Relaxed point defects in Sc2Te3 (Fddd)

Each is one defect in a periodic cell, named by the atoms that it adds and removes. Nearby atoms may have rearranged, and its site needn't be the most stable one. Unless it was free, the lattice is the bulk crystal's, which may come from another functional.

One interstitial Sc atom (Sc25Te36, charge +1), relaxed in HSE06:
61
Lattice="0 -11.6613 0 0 -5.8307 12.3406 -12.3824 -5.8307 0" pbc="T T T"
Sc -11.353 -16.073 1.122
Te -11.336 -13.152 1.102
Te -7.207 -13.174 1.078
Te -3.108 -13.117 1.081
Sc -7.249 -10.213 1.144
Te -11.359 -7.328 1.096
Te -7.221 -7.318 1.088
Te -3.107 -7.344 1.074
Sc -3.063 -4.43 1.139
Te -9.253 -16.067 3.136
Te -9.309 -10.252 3.134
Te -5.143 -10.243 3.137
Te -1.061 -10.232 3.13
Sc -5.144 -7.319 3.126
Sc -1.064 -7.309 3.127
Te -5.187 -4.395 3.123
Sc -9.326 -13.173 3.173
Sc -5.157 -13.15 3.237
Sc -1.005 -13.136 3.153
Sc -9.284 -7.319 3.154
Te -0.985 -4.392 3.151
Sc -11.35 -16.093 5.147
Sc -3.098 -4.413 5.142
Te -11.35 -19.004 5.178
Te -11.361 -13.155 5.175
Te -7.238 -13.165 5.2
Te -3.08 -13.154 5.204
Sc -7.225 -10.246 5.17
Te -7.22 -7.328 5.185
Te -3.093 -7.33 5.191
Sc -9.296 -18.967 7.233
Te -9.289 -16.052 7.25
Te -9.3 -10.232 7.242
Sc -0.996 -7.318 7.219
Te -1.02 -4.413 7.245
Te -5.141 -16.059 7.274
Sc -5.16 -13.143 7.3
Te -5.161 -10.229 7.27
Te -1.025 -10.223 7.254
Te -11.362 -18.983 9.27
Te -7.186 -18.992 9.297
Sc -11.332 -16.069 9.292
Sc -7.236 -16.048 9.304
Sc -3.041 -16.02 9.261
Te -11.338 -13.154 9.28
Te -7.251 -13.169 9.308
Sc -7.246 -10.281 9.271
Sc -3.068 -10.277 9.285
Sc -11.339 -10.236 9.317
Te -3.14 -7.313 9.306
Te -3.088 -13.147 9.35
Sc -9.351 -18.98 11.316
Te -1.038 -10.223 11.349
Sc -0.97 -7.311 11.328
Sc -5.172 -18.995 11.371
Te -9.272 -16.076 11.359
Te -5.128 -16.087 11.383
Te -1.026 -16.067 11.356
Sc -5.184 -13.142 11.355
Te -9.28 -10.227 11.355
Te -5.157 -10.223 11.368

One Sc vacancy (Sc23Te36, charge -1), relaxed in r2SCAN+rVV10:
59
Lattice="0 -11.6613 0 0 -5.8307 12.3406 -12.3824 -5.8307 0" pbc="T T T"
Te -11.358 -13.18 1.01
Te -7.222 -13.214 1.028
Sc -7.262 -10.285 0.986
Te -11.371 -7.359 1.014
Te -7.248 -7.347 1.008
Te -3.121 -7.346 1.03
Sc -11.366 -16.096 1.056
Te -3.115 -13.124 1.058
Sc -3.12 -4.405 1.064
Te -9.247 -16.085 3.043
Sc -5.197 -7.344 3.039
Sc -9.293 -13.165 3.056
Sc -5.19 -13.161 3.099
Sc -1.032 -13.152 3.085
Te -9.312 -10.254 3.079
Te -5.136 -10.262 3.063
Sc -9.307 -7.353 3.089
Sc -1.022 -7.329 3.071
Te -5.225 -4.426 3.112
Te -1.022 -4.407 3.102
Te -1.014 -10.236 3.178
Te -7.237 -13.168 5.146
Te -11.356 -13.103 5.114
Te -3.099 -13.137 5.145
Sc -7.202 -10.258 5.096
Te -7.231 -7.369 5.113
Te -3.118 -7.342 5.106
Sc -3.134 -4.386 5.1
Te -11.365 -18.935 5.164
Sc -11.209 -16.027 5.182
Te -9.124 -16.128 7.103
Sc -1.144 -7.146 7.139
Te -5.138 -16.06 7.216
Sc -5.159 -13.156 7.24
Te -9.275 -10.282 7.181
Te -5.097 -10.248 7.202
Te -1.036 -4.31 7.184
Sc -9.28 -18.964 7.251
Te -0.57 -9.911 7.686
Te -11.506 -13.669 9.107
Sc -3.094 -16.042 9.249
Te -7.263 -13.169 9.246
Te -3.046 -13.113 9.25
Sc -7.226 -10.26 9.225
Sc -11.329 -10.077 9.207
Te -3.176 -7.281 9.243
Te -11.357 -18.965 9.252
Te -7.166 -19.021 9.251
Sc -7.298 -16.11 9.271
Sc -3.105 -10.206 9.379
Sc -9.291 -18.978 11.247
Te -0.977 -16.159 11.258
Te -9.289 -16.124 11.305
Te -5.146 -16.061 11.292
Sc -5.172 -13.161 11.277
Te -9.325 -10.326 11.256
Te -5.212 -10.235 11.338
Sc -1.097 -7.44 11.294
Te -1.106 -10.284 11.409

One Sc vacancy (Sc23Te36, charge +1), relaxed in r2SCAN+rVV10:
59
Lattice="0 -11.6613 0 0 -5.8307 12.3406 -12.3824 -5.8307 0" pbc="T T T"
Te -3.106 -13.116 1.03
Sc -7.172 -10.202 1.012
Te -11.363 -7.348 1.049
Te -7.25 -7.254 1.022
Te -3.083 -7.298 1.017
Sc -3.115 -4.372 1.043
Te -11.291 -13.15 1.089
Te -7.247 -13.147 1.052
Te -10.921 -16.114 1.672
Sc -9.293 -7.394 3.042
Sc -5.157 -7.275 3.048
Sc -1.075 -13.199 3.086
Sc -5.158 -13.121 3.088
Sc -9.264 -12.942 3.079
Te -9.303 -10.181 3.082
Te -5.118 -10.2 3.081
Te -1.008 -10.225 3.105
Sc -1.051 -7.241 3.1
Te -5.214 -4.371 3.077
Te -0.998 -4.389 3.076
Te -11.309 -18.907 5.094
Te -11.323 -13.177 5.119
Te -7.242 -13.14 5.121
Te -3.095 -13.115 5.144
Te -3.095 -7.314 5.127
Te -7.259 -7.241 5.079
Sc -3.118 -4.383 5.12
Sc -7.185 -10.188 5.151
Sc -11.475 -16.045 5.279
Te -9.28 -16.02 7.145
Te -1.011 -4.365 7.147
Sc -9.281 -18.95 7.226
Te -5.164 -16.039 7.184
Sc -5.162 -13.129 7.239
Te -9.291 -10.194 7.192
Te -5.147 -10.209 7.196
Te -1.074 -10.211 7.228
Sc -1.027 -7.259 7.227
Te -11.385 -18.928 9.24
Te -7.169 -18.935 9.231
Sc -7.211 -16.029 9.245
Sc -3.05 -16.044 9.233
Te -11.32 -13.116 9.247
Sc -7.235 -10.198 9.233
Te -3.152 -7.306 9.208
Sc -11.332 -16.025 9.255
Te -7.258 -13.119 9.254
Te -3.065 -13.118 9.255
Sc -11.393 -10.199 9.303
Sc -3.128 -10.211 9.312
Sc -9.27 -18.951 11.23
Sc -1.077 -7.233 11.223
Te -9.28 -16.027 11.305
Te -5.153 -16.043 11.297
Te -1.062 -16.039 11.281
Sc -5.155 -13.116 11.27
Te -9.27 -10.174 11.287
Te -5.182 -10.196 11.329
Te -1.016 -10.179 11.32

One Sc vacancy (Sc23Te36, charge +1), relaxed in HSE06:
59
Lattice="0 -11.6613 0 0 -5.8307 12.3406 -12.3824 -5.8307 0" pbc="T T T"
Sc -11.334 -16.046 1.036
Te -11.339 -13.135 1.03
Sc -7.221 -10.223 1.049
Te -11.362 -7.317 1.005
Te -7.222 -7.301 1.038
Te -7.207 -13.139 1.051
Te -3.164 -13.104 1.12
Te -3.114 -7.284 1.054
Sc -3.124 -4.384 1.095
Te -9.222 -16.048 3.037
Sc -9.269 -13.112 3.05
Te -1.072 -10.215 3.045
Sc -1.015 -13.139 3.101
Te -9.303 -10.213 3.095
Te -5.135 -10.198 3.114
Sc -9.283 -7.314 3.08
Sc -5.199 -7.287 3.073
Sc -1.019 -7.294 3.065
Te -5.178 -4.373 3.141
Te -1.015 -4.38 3.097
Sc -5.223 -13.109 3.169
Sc -11.322 -16.049 4.97
Te -11.332 -18.94 5.118
Te -11.348 -13.147 5.126
Sc -7.219 -10.198 5.114
Te -3.1 -7.295 5.116
Sc -3.081 -4.365 5.137
Te -7.254 -13.102 5.18
Te -3.089 -13.124 5.159
Te -7.254 -7.279 5.153
Sc -1.084 -7.373 7.071
Te -5.147 -16.044 7.228
Te -9.315 -15.913 7.168
Te -1.071 -10.268 7.151
Te -9.28 -10.211 7.216
Te -5.141 -10.221 7.226
Te -0.974 -4.497 7.237
Sc -9.29 -18.942 7.262
Sc -5.157 -13.132 7.268
Te -11.462 -15.223 8.863
Te -7.174 -18.954 9.235
Sc -3.076 -16.054 9.246
Sc -11.276 -9.902 9.242
Te -2.984 -7.33 9.246
Te -11.327 -18.842 9.255
Te -7.248 -13.131 9.274
Te -3.064 -13.144 9.281
Sc -7.22 -10.209 9.254
Sc -7.17 -16.043 9.361
Sc -3.183 -10.242 9.378
Te -0.931 -16.18 11.228
Sc -9.259 -18.908 11.259
Te -9.224 -16.045 11.311
Te -5.091 -16.05 11.34
Sc -5.16 -13.143 11.295
Te -9.294 -10.217 11.28
Te -1.082 -10.206 11.315
Te -5.219 -10.222 11.367
Sc -1.21 -7.382 11.513

One Sc vacancy (Sc23Te36, charge -1), relaxed in HSE06:
59
Lattice="0 -11.6613 0 0 -5.8307 12.3406 -12.3824 -5.8307 0" pbc="T T T"
Te -11.354 -13.185 1.022
Te -7.233 -13.199 1.03
Sc -7.254 -10.28 0.994
Te -11.372 -7.341 1.026
Te -7.247 -7.346 1.017
Te -3.129 -7.332 1.045
Sc -11.358 -16.09 1.061
Te -3.115 -13.13 1.07
Sc -3.119 -4.398 1.061
Te -9.238 -16.085 3.036
Sc -5.205 -7.344 3.036
Sc -9.291 -13.164 3.055
Sc -5.195 -13.155 3.088
Sc -1.034 -13.15 3.08
Te -9.302 -10.253 3.078
Te -5.143 -10.257 3.058
Sc -9.301 -7.351 3.09
Sc -1.023 -7.327 3.074
Te -5.214 -4.42 3.109
Te -1.041 -4.404 3.106
Te -0.996 -10.236 3.179
Te -11.359 -18.93 5.149
Te -7.227 -13.164 5.13
Te -3.113 -13.161 5.122
Te -11.358 -13.116 5.11
Sc -7.2 -10.26 5.086
Te -7.236 -7.377 5.106
Te -3.123 -7.33 5.089
Sc -3.135 -4.393 5.102
Sc -11.193 -16.029 5.172
Te -9.117 -16.144 7.095
Sc -1.159 -7.131 7.128
Te -5.135 -16.049 7.225
Sc -5.16 -13.156 7.238
Te -9.26 -10.264 7.19
Te -5.115 -10.257 7.222
Te -1.041 -4.303 7.202
Sc -9.282 -18.963 7.255
Te -0.542 -9.878 7.72
Te -11.544 -13.712 9.094
Te -11.345 -18.971 9.241
Te -7.243 -13.165 9.247
Sc -7.228 -10.259 9.231
Sc -11.317 -10.061 9.21
Te -3.16 -7.28 9.245
Te -7.174 -19.024 9.253
Sc -7.305 -16.11 9.267
Sc -3.098 -16.039 9.254
Te -3.067 -13.113 9.255
Sc -3.114 -10.204 9.391
Sc -9.297 -18.988 11.237
Te -0.967 -16.191 11.245
Te -9.256 -16.15 11.317
Te -5.155 -16.051 11.275
Sc -5.175 -13.16 11.28
Te -9.321 -10.325 11.255
Te -5.22 -10.246 11.335
Sc -1.105 -7.456 11.299
Te -1.121 -10.284 11.401

One Sc vacancy (Sc23Te36, charge -3), loosely relaxed in HSE06:
59
Lattice="0 -11.6613 0 0 -5.8307 12.3406 -12.3824 -5.8307 0" pbc="T T T"
Te -7.235 -13.141 1.04
Te -3.078 -13.095 1.043
Sc -7.246 -10.231 0.996
Te -7.208 -7.299 1.04
Te -3.104 -7.279 1.035
Sc -3.064 -4.344 0.998
Sc -11.348 -16.03 1.051
Te -11.345 -13.123 1.052
Te -11.352 -7.274 1.051
Te -9.297 -16.04 3.104
Sc -9.281 -13.134 3.074
Sc -5.161 -13.119 3.067
Sc -1.029 -13.101 3.075
Te -9.294 -10.21 3.081
Te -5.146 -10.208 3.068
Te -1.017 -10.197 3.102
Sc -9.286 -7.285 3.098
Sc -5.154 -7.286 3.076
Sc -1.035 -7.289 3.097
Te -5.167 -4.368 3.069
Te -1.014 -4.365 3.082
Te -11.346 -18.956 5.123
Te -11.356 -13.121 5.125
Te -7.205 -13.121 5.119
Te -3.113 -13.121 5.119
Sc -7.211 -10.202 5.108
Te -7.23 -7.309 5.114
Te -3.084 -7.268 5.114
Sc -3.098 -4.374 5.107
Sc -11.345 -16.036 5.252
Te -9.232 -16.095 7.17
Te -5.141 -16.015 7.213
Sc -5.159 -13.121 7.236
Te -9.265 -10.197 7.198
Te -5.171 -10.225 7.219
Te -1.073 -10.147 7.174
Te -1.049 -4.388 7.195
Sc -9.333 -18.924 7.287
Sc -0.978 -7.32 7.292
Sc -7.333 -16.061 9.25
Sc -3.079 -16.036 9.234
Sc -7.23 -10.213 9.236
Te -11.37 -19.01 9.254
Te -7.191 -18.968 9.255
Te -11.325 -13.07 9.255
Te -7.236 -13.121 9.254
Te -3.076 -13.126 9.253
Sc -11.351 -10.208 9.287
Sc -2.982 -10.189 9.255
Te -3.125 -7.278 9.254
Sc -9.338 -18.925 11.217
Sc -0.98 -7.318 11.217
Te -9.247 -16.073 11.334
Te -5.17 -16.025 11.262
Te -1.051 -16.047 11.331
Sc -5.156 -13.125 11.269
Te -9.264 -10.195 11.324
Te -5.142 -10.225 11.267
Te -1.064 -10.174 11.334

One Sc vacancy (Sc23Te36, charge -2, atomic moments summing to 0.7 μB), relaxed in HSE06:
59
Lattice="0 -11.6613 0 0 -5.8307 12.3406 -12.3824 -5.8307 0" pbc="T T T"
Te -11.335 -13.119 1.04
Te -7.226 -13.149 1.04
Te -3.076 -13.079 1.044
Sc -7.244 -10.228 0.991
Te -11.351 -7.28 1.034
Te -7.206 -7.295 1.037
Te -3.099 -7.275 1.028
Sc -3.056 -4.338 0.989
Sc -11.342 -16.033 1.056
Te -9.288 -16.038 3.109
Sc -9.281 -13.126 3.072
Sc -5.157 -13.116 3.073
Sc -1.021 -13.098 3.073
Te -9.297 -10.208 3.079
Te -5.149 -10.207 3.072
Te -1.019 -10.192 3.094
Sc -9.285 -7.288 3.09
Sc -5.15 -7.279 3.068
Sc -1.027 -7.283 3.09
Te -5.163 -4.364 3.062
Te -1.011 -4.361 3.079
Te -11.34 -18.953 5.127
Te -11.351 -13.114 5.125
Te -7.216 -13.125 5.128
Te -3.105 -13.113 5.125
Sc -7.217 -10.199 5.109
Te -7.228 -7.306 5.111
Te -3.083 -7.266 5.113
Sc -3.097 -4.37 5.099
Sc -11.362 -16.03 5.232
Te -9.279 -16.102 7.215
Te -5.156 -16.014 7.205
Sc -5.154 -13.116 7.234
Te -9.259 -10.219 7.191
Te -5.161 -10.22 7.211
Te -1.041 -10.136 7.195
Te -1.05 -4.36 7.185
Sc -9.313 -18.955 7.276
Sc -0.988 -7.295 7.275
Te -11.351 -18.968 9.244
Te -7.175 -18.974 9.249
Sc -3.08 -16.025 9.229
Te -11.326 -13.083 9.245
Te -3.071 -13.115 9.248
Sc -7.225 -10.214 9.235
Te -3.131 -7.262 9.244
Sc -7.299 -16.065 9.274
Te -7.238 -13.124 9.253
Sc -11.349 -10.206 9.273
Sc -2.992 -10.176 9.258
Sc -9.313 -18.923 11.228
Sc -0.996 -7.306 11.22
Te -9.268 -16.063 11.315
Te -5.151 -16.022 11.271
Te -1.035 -16.018 11.316
Sc -5.153 -13.114 11.266
Te -9.273 -10.203 11.314
Te -5.147 -10.213 11.27
Te -1.04 -10.171 11.31
